Relaxed structures: P21/c Ca3WO6(010) on Pm-3m SrTiO3(110)

1 cell of Ca3WO6(010) on 2 of SrTiO3(110), with [100] along [1-10]; the film is strained by +0.1% and −2.1% in the plane and +0.7% along its normal. The learned potential PET-MAD placed the film on the substrate, for up to three pairs of terminations. DFT then relaxed up to 6 Å on each side of the interface, with the rest of the substrate held and the rest of the film rigid, and the same atoms of each slab alone.

The interface (21 Ca, 84 O, 14 Sr, 14 Ti and 7 W atoms), relaxed in r2SCAN+rVV10:
140
Lattice="0 5.5182 0 -7.804 0 0 0 0 53.76" pbc="T T F"
O -5.85 4.438 7.436
O -1.948 4.438 7.436
O -7.802 2.602 8.342
O -3.9 2.602 8.342
Sr -7.802 0.075 8.518
Sr -3.901 0.075 8.518
Ti -5.852 3.034 8.465
Ti -1.95 3.034 8.465
O -5.852 1.203 9.755
O -1.95 1.203 9.755
O -5.854 3.964 10.015
O -1.952 3.964 10.015
Ti -5.851 0.065 11.242
Ti -1.949 0.065 11.242
O -3.902 5.502 11.25
O 0 5.502 11.25
Sr -7.803 2.793 11.288
Sr -3.901 2.793 11.288
O -5.853 1.38 12.635
O -1.951 1.38 12.635
O -5.853 4.139 12.635
O -1.951 4.139 12.635
Sr -3.902 0 14.014
Sr 0 0 14.014
Ti -5.853 2.759 14.014
O -3.902 2.759 14.014
Ti -1.951 2.759 14.014
O 0 2.759 14.014
O -5.853 1.38 15.394
O -1.951 1.38 15.394
O -5.853 4.139 15.394
O -1.951 4.139 15.394
Ti -5.853 0 16.773
O -3.902 0 16.773
Ti -1.951 0 16.773
O 0 0 16.773
Sr -3.902 2.759 16.773
Sr 0 2.759 16.773
O -5.853 1.38 18.153
O -1.951 1.38 18.153
O -5.853 4.139 18.153
O -1.951 4.139 18.153
Sr -3.902 0 19.532
Sr 0 0 19.532
Ti -5.853 2.759 19.532
O -3.902 2.759 19.532
Ti -1.951 2.759 19.532
O 0 2.759 19.532
O -1.987 4.185 20.849
O -1.91 1.417 20.935
O -5.815 4.17 20.888
O -5.897 1.409 20.96
O -3.917 0.113 22.278
Sr -3.854 2.742 22.263
Sr -0.046 2.749 22.305
O -7.788 5.404 22.282
Ti -5.867 5.511 22.256
Ti -1.941 5.494 22.313
O -2.054 4.057 23.54
O -5.709 4.044 23.615
O -1.841 1.3 23.726
O -5.997 1.294 23.783
Sr -3.885 5.507 24.873
Ti -5.858 2.772 24.985
O -7.767 3.005 25.029
Sr -0.056 0.026 25.098
O -3.948 2.455 25.087
Ti -1.916 2.773 25.15
O -2.306 4.212 26.193
O -5.488 4.299 26.343
O -1.667 1.645 26.603
O -6.144 1.477 26.688
Ca -3.927 2.779 27.48
O -7.663 4.885 27.613
W -5.896 5.443 27.911
Ca -0.014 2.622 28.005
Ca -1.965 5.432 27.975
O -4.111 0.562 28.113
O -5.445 3.944 28.944
O -2.601 3.599 29.215
O -6.46 0.926 29.421
O -1.6 1.096 29.833
O -0.223 3.362 30.381
Ca -3.861 5.38 30.457
Ca -5.901 2.715 30.785
W -1.978 2.703 30.781
O -3.766 2.055 31.118
Ca -0.064 0.022 31.152
O -2.364 4.268 31.829
O -5.321 4.554 32.091
O -1.414 1.799 32.399
O -6.264 1.518 32.69
Ca -3.954 2.793 33.349
O -7.641 4.815 33.389
W -5.867 5.465 33.709
Ca -1.964 5.468 33.71
O -4.093 0.599 34.03
Ca -7.775 2.622 34.07
O -5.472 3.896 34.731
O -2.52 3.623 35.024
O -6.419 0.858 35.324
O -1.569 1.139 35.616
O -0.19 3.357 36.316
Ca -3.875 5.382 36.276
Ca -5.865 2.707 36.636
W -1.964 2.709 36.637
Ca -0.055 0.036 36.998
O -3.738 2.057 36.959
O -2.358 4.279 37.656
O -5.312 4.554 37.949
O -1.414 1.799 38.253
O -6.264 1.518 38.544
Ca -3.954 2.793 39.203
O -7.641 4.815 39.242
W -5.867 5.465 39.563
Ca -1.964 5.468 39.564
O -4.093 0.599 39.883
Ca -7.775 2.622 39.924
O -5.472 3.896 40.584
O -2.52 3.623 40.878
O -6.419 0.858 41.178
O -1.588 1.167 41.421
Ca -3.736 5.419 42.051
O -0.156 3.344 42.214
Ca -5.829 2.637 42.475
W -1.956 2.723 42.532
Ca -0.178 0.043 42.822
O -3.714 2.071 42.878
O -2.283 4.322 43.52
O -5.281 4.608 43.572
O -1.387 1.727 44.031
O -6.161 1.599 44.532
W -5.719 5.359 45.146
O -7.615 5.142 45.198
Ca -3.824 2.683 45.278
Ca -0.024 2.853 45.607
Ca -2.014 5.372 45.674
O -4.17 0.526 45.869
O -5.661 3.88 46.216
O -2.022 3.314 46.333

The strained slab of P21/c Ca3WO6(010) alone (21 Ca, 42 O and 7 W atoms), relaxed in r2SCAN+rVV10:
70
Lattice="0 5.5182 0 -7.804 0 0 0 0 33.6" pbc="T T F"
O -1.904 2.115 7.121
O -6.08 1.583 7.256
O -7.546 4.897 7.569
Ca -1.906 0.063 7.753
Ca -3.906 2.59 7.807
O -4.114 0.279 8.186
Ca -0.114 2.747 8.187
W -6.007 0.079 8.293
O -5.552 3.851 8.946
O -2.535 3.701 9.404
O -6.432 0.819 9.874
O -1.632 1.1 9.914
O -0.211 3.354 10.571
Ca -3.751 5.377 10.598
W -1.974 2.704 10.907
Ca -5.901 2.791 10.974
O -3.77 2.076 11.215
Ca -0.191 0.012 11.385
O -2.337 4.263 12.006
O -5.275 4.559 12.271
O -1.415 1.803 12.562
O -6.265 1.522 12.853
Ca -3.955 2.798 13.513
O -7.642 4.819 13.552
W -5.868 5.47 13.873
Ca -1.965 5.472 13.874
O -4.094 0.603 14.193
Ca -7.776 2.626 14.234
O -5.472 3.9 14.894
O -2.521 3.627 15.188
O -6.42 0.862 15.488
O -1.57 1.143 15.779
Ca -3.875 5.386 16.44
O -0.191 3.361 16.48
Ca -5.865 2.711 16.8
W -1.965 2.713 16.8
O -3.739 2.061 17.122
Ca -0.056 0.04 17.161
O -2.359 4.283 17.82
O -5.313 4.558 18.113
O -1.415 1.803 18.416
O -6.265 1.522 18.707
Ca -3.955 2.798 19.367
O -7.642 4.819 19.406
W -5.868 5.47 19.727
Ca -1.965 5.472 19.727
O -4.094 0.603 20.047
Ca -7.776 2.626 20.088
O -5.472 3.9 20.748
O -2.521 3.627 21.042
O -6.42 0.862 21.341
O -1.589 1.171 21.584
Ca -3.737 5.423 22.215
O -0.157 3.348 22.377
Ca -5.829 2.641 22.639
W -1.957 2.727 22.695
Ca -0.179 0.048 22.986
O -3.714 2.075 23.041
O -2.283 4.327 23.684
O -5.281 4.612 23.735
O -1.388 1.731 24.194
O -6.162 1.603 24.695
W -5.72 5.363 25.309
Ca -3.824 2.688 25.441
O -7.615 5.146 25.361
Ca -0.025 2.857 25.77
Ca -2.014 5.376 25.837
O -4.171 0.53 26.032
O -5.662 3.884 26.38
O -2.023 3.318 26.497

The interface (21 Ca, 84 O, 14 Sr, 14 Ti and 7 W atoms), relaxed in r2SCAN+rVV10:
140
Lattice="0 5.5182 0 -7.804 0 0 0 0 53.76" pbc="T T F"
O -5.85 4.438 7.134
O -1.948 4.438 7.134
O -7.802 2.602 8.039
O -3.9 2.602 8.039
Sr -7.802 0.075 8.216
Sr -3.901 0.075 8.216
Ti -5.852 3.034 8.162
Ti -1.95 3.034 8.162
O -5.852 1.203 9.453
O -1.95 1.203 9.453
O -5.854 3.964 9.713
O -1.952 3.964 9.713
Ti -5.851 0.065 10.94
Ti -1.949 0.065 10.94
O -3.902 5.502 10.948
O 0 5.502 10.948
Sr -7.803 2.793 10.986
Sr -3.901 2.793 10.986
O -5.853 1.38 12.332
O -1.951 1.38 12.332
O -5.853 4.139 12.332
O -1.951 4.139 12.332
Sr -3.902 0 13.712
Sr 0 0 13.712
Ti -5.853 2.759 13.712
O -3.902 2.759 13.712
Ti -1.951 2.759 13.712
O 0 2.759 13.712
O -5.853 1.38 15.092
O -1.951 1.38 15.092
O -5.853 4.139 15.092
O -1.951 4.139 15.092
Ti -5.853 0 16.471
O -3.902 0 16.471
Ti -1.951 0 16.471
O 0 0 16.471
Sr -3.902 2.759 16.471
Sr 0 2.759 16.471
O -5.853 1.38 17.851
O -1.951 1.38 17.851
O -5.853 4.139 17.851
O -1.951 4.139 17.851
Sr -3.902 0 19.23
Sr 0 0 19.23
Ti -5.853 2.759 19.23
O -3.902 2.759 19.23
Ti -1.951 2.759 19.23
O 0 2.759 19.23
O -5.829 4.182 20.541
O -5.914 1.409 20.648
O -1.879 1.37 20.64
O -1.965 4.12 20.609
O -3.89 0.107 21.911
Sr -3.905 2.74 21.921
Ti -1.943 0.041 22.002
Sr -0.009 2.766 22
O -7.799 5.371 22.044
Ti -5.869 5.507 21.987
O -5.654 3.996 23.211
O -2.185 4.022 23.346
O -1.849 1.249 23.471
O -5.907 1.265 23.46
O -0.015 3.032 24.538
Sr -3.914 5.507 24.474
Sr -7.801 0.112 24.788
Ti -5.932 2.853 24.764
Ti -2.005 2.955 24.847
O -3.803 2.307 25.013
O -5.422 4.238 25.823
O -2.43 4.297 26.053
O -6.396 1.694 26.338
O -1.326 1.867 26.773
O -0.008 4.31 26.964
Ca -3.917 2.759 27.283
W -7.616 2.656 27.728
Ca -5.875 5.383 27.683
Ca -1.718 5.373 28.005
O -5.891 3.204 28.315
O -7.443 1.038 28.792
O -4.139 0.759 28.9
O -0.603 3.417 29.27
O -3.367 3.741 29.463
O -1.949 0.386 30.311
Ca -5.59 2.41 30.325
W -3.709 5.258 30.532
Ca -7.679 5.241 30.608
O -5.518 4.695 30.83
Ca -1.917 2.569 30.933
O -4.092 1.318 31.587
O -7.065 1.545 31.908
O -3.199 4.327 32.173
O -0.244 4.046 32.464
Ca -5.739 5.322 33.124
O -1.621 1.825 33.163
W -7.651 2.476 33.483
Ca -3.748 2.478 33.484
O -5.877 3.128 33.804
Ca -1.755 5.15 33.844
O -7.256 0.907 34.505
O -4.304 0.633 34.798
O -0.399 3.387 35.098
O -3.354 3.668 35.39
O -1.974 0.368 36.09
Ca -5.659 2.392 36.05
Ca -7.649 5.235 36.41
W -3.748 5.238 36.411
O -5.522 4.586 36.733
Ca -1.839 2.564 36.772
O -4.142 1.289 37.43
O -7.096 1.564 37.723
O -3.199 4.327 38.027
O -0.244 4.046 38.318
O -1.621 1.825 39.017
Ca -5.739 5.322 38.977
W -7.651 2.476 39.337
Ca -3.748 2.478 39.338
O -5.877 3.128 39.657
Ca -1.755 5.15 39.698
O -7.256 0.907 40.358
O -4.304 0.633 40.652
O -0.399 3.387 40.952
O -3.295 3.665 41.308
Ca -5.779 2.347 41.936
O -2.008 0.385 41.966
Ca -7.675 5.223 42.199
W -3.761 5.229 42.257
O -5.53 4.537 42.502
Ca -1.647 2.532 42.698
O -4.292 1.252 43.331
O -7.255 1.504 43.531
O -3.258 4.439 43.992
O -0.18 3.996 44.051
Ca -5.967 5.282 44.633
O -1.742 1.862 44.906
Ca -3.817 2.582 45.033
W -7.662 2.497 45.364
Ca -1.44 5.231 45.366
O -5.898 3.153 45.53
O -7.32 0.857 46.108
O -0.662 3.473 46.623

The strained slab of P21/c Ca3WO6(010) alone (21 Ca, 42 O and 7 W atoms), relaxed in r2SCAN+rVV10:
70
Lattice="0 5.5182 0 -7.804 0 0 0 0 33.6" pbc="T T F"
O -6.83 1.514 6.599
O -0.152 4.126 7.121
O -1.582 1.832 7.718
Ca -6.034 5.27 7.832
W -7.624 2.484 7.872
Ca -3.675 2.407 8.155
O -5.743 3.125 8.327
Ca -1.513 5.214 8.582
O -4.219 0.552 9.212
O -7.288 0.978 9.17
O -0.228 3.471 9.697
O -3.199 3.726 9.873
Ca -5.819 2.444 10.522
O -1.939 0.426 10.714
Ca -7.604 5.27 11.018
W -3.714 5.267 10.952
O -5.466 4.599 11.246
Ca -1.721 2.627 11.269
O -4.169 1.329 11.883
O -7.053 1.568 12.295
O -3.176 4.343 12.557
O -0.222 4.062 12.848
O -1.599 1.841 13.547
Ca -5.716 5.338 13.508
W -7.629 2.492 13.868
Ca -3.726 2.494 13.869
O -5.855 3.144 14.188
Ca -1.733 5.166 14.229
O -7.234 0.923 14.889
O -4.282 0.649 15.183
O -0.377 3.403 15.482
O -3.331 3.684 15.774
Ca -5.637 2.408 16.435
O -1.952 0.384 16.475
Ca -7.627 5.251 16.795
W -3.726 5.254 16.795
O -5.5 4.602 17.117
Ca -1.817 2.58 17.156
O -4.12 1.305 17.814
O -7.074 1.58 18.108
O -3.176 4.343 18.411
O -0.222 4.062 18.702
O -1.599 1.841 19.401
Ca -5.716 5.338 19.362
W -7.629 2.492 19.722
Ca -3.726 2.494 19.723
O -5.855 3.144 20.042
Ca -1.733 5.166 20.083
O -7.234 0.923 20.743
O -4.282 0.649 21.037
O -0.377 3.403 21.336
O -3.272 3.681 21.692
Ca -5.757 2.363 22.32
O -1.986 0.401 22.35
Ca -7.652 5.239 22.584
W -3.739 5.245 22.641
O -5.508 4.553 22.886
Ca -1.625 2.548 23.082
O -4.27 1.268 23.715
O -7.233 1.52 23.915
O -0.158 4.012 24.436
O -3.236 4.455 24.376
Ca -5.944 5.298 25.017
O -1.72 1.878 25.291
Ca -3.795 2.598 25.417
W -7.639 2.513 25.748
Ca -1.418 5.247 25.751
O -5.876 3.169 25.914
O -7.298 0.873 26.492
O -0.64 3.489 27.007
